Relaxed point defects in Hf2TiC3 (P-3m1)

Each is one defect in a periodic cell, named by the atoms that it adds and removes. Nearby atoms may have rearranged, and its site needn't be the most stable one. Unless it was free, the lattice is the bulk crystal's, which may come from another functional.

As in place of one C atom (AsC26Hf18Ti9), relaxed in r2SCAN:
54
Lattice="4.8257 -2.7861 -7.8502 0 5.5723 -7.8502 4.8257 2.7861 7.8502" pbc="T T T"
C 4.826 2.779 -11.785
Hf 3.127 3.663 -10.503
Hf 6.524 3.663 -10.503
Hf 4.826 0.916 -10.432
C 4.826 -0.929 -9.089
C 3.213 1.833 -9.078
C 6.438 1.833 -9.078
C 1.585 4.652 -9.078
C 8.066 4.652 -9.078
As 4.826 4.644 -8.965
Ti 4.826 2.579 -7.782
C 4.826 0.895 -6.608
C 3.189 3.698 -6.601
C 6.463 3.698 -6.601
Hf 4.826 -0.929 -5.25
Hf 3.197 1.861 -5.28
Hf 6.454 1.861 -5.28
Hf 1.601 4.625 -5.28
Hf 4.826 4.644 -5.328
Hf 8.05 4.625 -5.28
C 3.211 0.003 -3.935
C 6.44 0.003 -3.935
C 1.605 2.784 -3.925
C 4.826 2.806 -3.943
C 8.046 2.784 -3.925
C 3.234 5.562 -3.943
C 6.417 5.562 -3.943
Hf 4.826 1.033 -2.653
Hf 1.597 0.935 -2.581
Hf 8.054 0.935 -2.581
Hf 3.218 3.715 -2.576
Hf 6.433 3.715 -2.576
Hf 4.826 6.5 -2.576
C 3.198 1.873 -1.228
C 6.454 1.873 -1.228
C 4.826 4.644 -1.229
Ti 1.61 2.787 -0.011
Ti 4.826 2.804 0.008
Ti 8.042 2.787 -0.011
Ti 3.232 5.563 0.008
Ti 6.419 5.563 0.008
Ti 3.037 0.104 0.068
Ti 6.614 0.104 0.068
C 1.579 0.946 1.242
C 8.072 0.946 1.242
C 4.826 0.962 1.249
C 3.225 3.72 1.228
C 6.426 3.72 1.228
C 4.826 6.491 1.228
Hf 3.23 1.873 2.57
Hf 6.422 1.873 2.57
Hf 4.826 4.644 2.572
C 4.826 2.79 3.925
Ti 4.826 2.785 7.84
